Relaxed surfaces of Bi2Ru2O7 (Fd-3m)

Miller indices refer to the conventional cell with roughly a = 10.3 Å. A slab's termination, or an adsorbate's site, needn't be the most stable one. Unless it was free, the lattice is the bulk crystal's, which may come from another functional.

A (331) slab (20 Bi, 70 O and 20 Ru atoms), relaxed in r2SCAN with the first 44 atoms held:
110
Lattice="7.3063 0 0 3.6533 15.9236 0 0 0 27.1316" pbc="T T F"
O 5.48 3.771 11.265
O 1.827 3.291 11.378
O 4.002 9.139 11.518
O 6.972 9.142 11.532
O 5.48 0.777 11.971
Ru 0 0 12.154
Ru 3.653 0 12.154
Bi 1.827 7.962 12.154
Ru 5.48 7.962 12.154
O 5.48 15.147 12.337
O 3.988 6.781 12.776
O 6.957 6.785 12.79
O 9.133 12.633 12.93
O 5.48 12.152 13.043
O 3.318 1.599 13.31
O 7.655 1.596 13.296
Ru 1.827 2.933 13.339
Bi 5.48 2.933 13.339
Bi 3.653 10.895 13.339
Bi 7.306 10.895 13.339
O 3.304 4.271 13.383
O 7.641 4.267 13.369
O 9.133 9.638 13.636
O 5.48 9.157 13.749
O 7.656 15.005 13.888
O 10.625 15.009 13.902
O 1.827 6.643 14.341
Ru 3.653 5.867 14.524
Ru 7.306 5.867 14.524
Bi 5.48 13.828 14.524
Ru 9.133 13.828 14.524
O 5.48 5.09 14.708
O 7.641 12.648 15.147
O 3.304 12.651 15.161
O 1.827 2.576 15.3
O 5.48 2.095 15.413
Bi 3.653 0.838 15.71
Bi 7.306 0.838 15.71
O 4.002 7.463 15.666
O 6.972 7.466 15.68
Ru 5.48 8.8 15.71
Bi 9.133 8.8 15.71
O 3.988 10.134 15.739
O 6.957 10.137 15.753
O 4.215 6.321 7.831
O 1.905 5.008 7.981
O 7.036 6.352 7.989
Ru 3.726 4.53 8.143
O 5.391 0.381 8.231
Ru 7.385 4.491 8.171
O 1.884 0.448 8.327
O 5.554 4.004 8.259
Bi 9.009 7.534 8.44
Ru 5.484 7.463 8.565
O 3.989 8.685 8.717
O 6.984 8.691 8.699
Bi 7.323 14.945 8.676
Bi 3.734 15.069 8.681
O 3.359 2.791 8.846
O 7.841 2.796 8.785
O 5.413 13.653 8.814
O 9.103 13.177 9.107
Bi 5.377 1.933 9.631
Ru 1.846 1.852 9.692
O 5.489 10.85 9.735
Ru 3.729 10.092 9.906
Ru 7.258 10.124 9.939
O 9.129 9.342 10.009
O 1.805 6.553 10.311
O 0.345 0.761 10.364
O 3.379 0.834 10.39
O 5.455 6.781 10.471
Bi 5.419 12.954 10.836
Ru 9.129 13.005 10.932
O 3.333 14.332 10.939
O 7.646 14.364 10.922
Bi 3.681 5.081 11.033
O 3.351 11.692 11.018
O 7.634 11.682 11.027
Bi 7.367 5.002 11.077
O 9.174 15.097 15.99
O 3.332 5.026 16.288
O 7.579 4.984 16.261
O 5.483 15.36 16.282
O 5.456 12.591 16.733
Ru 1.827 3.733 16.931
Ru 3.659 11.686 16.908
Ru 7.311 11.755 16.883
Bi 5.631 3.815 16.955
O 9.114 10.884 17.112
O 3.234 2.661 17.412
O 7.626 2.681 17.417
O 5.528 8.349 17.591
O 7.816 13.309 17.795
Ru 9.101 14.706 17.836
O 4.177 0.092 17.934
O 9.121 8.21 17.934
Bi 3.595 6.509 18.019
O 3.292 13.303 17.991
O 10.679 15.826 17.97
Bi 7.308 6.655 18.067
Bi 5.136 14.445 18.159
O 1.828 5.103 18.372
O 5.479 5.453 18.447
O 4.159 10.689 18.412
O 6.945 10.769 18.561
Ru 5.436 9.452 19.108
Bi 8.778 9.838 19.237
O 7.035 8.538 19.78
O 4.202 8.476 19.957

A (110) slab (12 Bi, 42 O and 12 Ru atoms), relaxed in r2SCAN with the first 22 atoms held:
66
Lattice="7.3063 0 0 0 10.3326 0 0 0 23.942" pbc="T T F"
Ru 0 0 10.883
Ru 3.653 0 10.883
O 5.48 0.798 10.883
O 1.827 3.381 10.883
O 5.48 3.875 10.883
Bi 0 5.166 10.883
Bi 3.653 5.166 10.883
O 1.827 6.458 10.883
O 5.48 6.952 10.883
O 1.827 9.535 10.883
O 0.349 1.292 12.361
O 3.318 1.292 12.375
O 4.002 9.041 12.361
O 6.972 9.041 12.375
Ru 1.827 2.583 12.71
Bi 5.48 2.583 12.71
Bi 1.827 7.749 12.71
Ru 5.48 7.749 12.71
O 0.335 3.875 13.045
O 3.988 6.458 13.045
O 3.304 3.875 13.059
O 6.957 6.458 13.059
Bi 0.4 0.581 7.046
Bi 4.061 9.735 7.012
O 1.783 2.152 7.192
O 5.513 4.742 7.163
O 1.859 5.595 7.161
O 5.455 8.177 7.194
O 5.427 0.951 7.403
Ru 0.037 5.146 7.399
Ru 3.69 5.189 7.397
O 1.805 9.386 7.405
O 0.331 3.903 8.811
O 3.372 3.872 8.756
O 3.987 6.432 8.809
O 7.029 6.459 8.762
Bi 5.333 2.311 9.074
Ru 1.851 2.641 9.056
Ru 5.509 7.692 9.057
Bi 1.697 8.024 9.077
O 0.346 1.235 9.234
O 4.002 9.096 9.227
O 3.327 1.365 9.485
O 6.985 8.973 9.476
O 1.855 1.736 14.496
Ru 7.301 5.136 14.516
Ru 3.648 5.197 14.516
O 5.508 8.597 14.496
O 5.455 4.285 14.576
O 1.802 6.048 14.575
O 5.511 1.467 14.911
O 1.858 8.866 14.91
Bi 0.051 0.018 14.998
Bi 3.704 10.315 14.999
O 0.482 3.866 15.84
O 4.135 6.466 15.84
O 3.292 3.897 15.964
O 6.944 6.435 15.964
Ru 1.812 2.574 16.18
Ru 5.465 7.759 16.18
Bi 5.188 2.909 16.429
Bi 1.535 7.423 16.429
O 3.398 1.481 16.647
O 7.051 8.852 16.646
O 0.538 1.29 16.696
O 4.191 9.042 16.696

A (211) slab (20 Bi, 70 O and 20 Ru atoms, net moment 0.9 μB), relaxed in r2SCAN with the first 40 atoms held:
110
Lattice="7.3063 0 0 -0.0004 17.8967 0 0 0 25.0057" pbc="T T F"
O 0.349 5.505 10.595
O 3.318 5.493 10.587
O 0.349 9.979 10.595
O 3.318 9.967 10.587
O 5.48 11.47 11.045
O 5.479 15.945 11.045
Bi 1.827 0 11.448
Ru 5.48 0 11.448
O 1.827 2.237 11.448
Ru 1.826 8.948 11.448
Bi 5.48 8.948 11.448
O 1.826 15.66 11.448
O 5.48 1.952 11.851
O 5.48 6.426 11.851
O 0.335 7.929 12.31
O 3.304 7.918 12.301
O 0.335 12.403 12.31
O 3.304 12.392 12.301
Ru 0 5.966 12.503
Ru 3.653 5.966 12.503
Bi 0 14.914 12.503
Bi 3.653 14.914 12.503
O 4.002 4.013 12.704
O 6.971 4.002 12.696
O 4.002 17.436 12.704
O 6.971 17.424 12.696
O 1.826 5.505 13.154
O 1.826 9.979 13.154
Bi 1.827 2.983 13.557
Ru 5.48 2.983 13.557
O 5.48 9.694 13.557
Ru 1.826 11.931 13.557
Bi 5.48 11.931 13.557
O 5.479 14.168 13.557
O 1.827 0.461 13.961
O 1.826 13.883 13.961
O 3.988 1.964 14.419
O 6.957 1.952 14.41
O 3.988 6.438 14.419
O 6.957 6.426 14.41
O 1.807 9.041 6.941
Bi 5.484 2.308 7.128
O 5.504 14.056 7.515
O 5.479 0.155 7.683
O 0.086 1.828 8.102
O 3.574 1.839 8.087
Ru 5.358 12.388 8.071
O 3.272 6.511 8.177
O 0.208 6.57 8.201
Bi 0.15 8.775 8.152
Bi 3.441 8.798 8.202
O 3.863 11.435 8.48
O 6.919 11.532 8.549
Ru 3.682 17.817 8.498
Ru 7.268 17.785 8.489
O 7.043 15.931 8.624
O 5.49 3.67 8.746
O 3.976 15.978 8.663
O 1.836 4.007 9.047
O 1.825 17.58 9.143
Ru 1.858 6.005 9.306
Ru 5.469 14.935 9.33
Bi 5.627 6.001 9.429
O 5.437 8.105 9.402
Bi 1.786 14.665 9.372
O 1.803 8.035 9.645
O 1.821 12.491 9.929
Bi 0.105 3.035 10.086
Bi 3.583 3.109 10.123
O 7.016 13.907 10.182
O 7.009 0.416 10.293
O 3.944 0.453 10.291
O 3.932 13.93 10.264
Ru 0.012 11.907 10.432
Ru 3.644 11.925 10.42
Bi 3.497 8.918 14.48
Bi 0.034 8.771 14.576
Ru 0.023 17.874 14.561
Ru 3.662 17.882 14.577
O 0.379 15.963 14.703
O 0.353 11.411 14.77
O 3.327 11.384 14.753
O 3.37 15.942 14.782
O 5.504 17.375 15.182
O 5.495 3.823 15.362
Bi 2.068 5.935 15.646
O 1.83 3.583 15.693
O 1.836 8.158 15.698
Bi 5.388 14.758 15.712
Ru 1.847 15.012 15.708
Ru 5.525 5.799 15.815
O 5.511 12.46 15.902
O 0.287 13.926 16.344
O 3.371 13.861 16.259
O 0.129 0.511 16.493
O 3.572 0.475 16.482
O 5.381 7.561 16.508
Bi 3.754 2.815 16.638
Bi 7.21 2.819 16.622
Ru 3.6 11.964 16.564
Ru 0.174 12.075 16.55
O 3.933 5.259 16.775
O 6.891 5.293 16.907
Ru 5.713 9.261 17.037
O 1.808 15.974 17.137
O 4.179 10.269 17.183
O 1.888 11.828 17.218
Bi 5.521 17.792 17.379
O 6.957 10.475 17.488
O 5.497 1.941 17.83
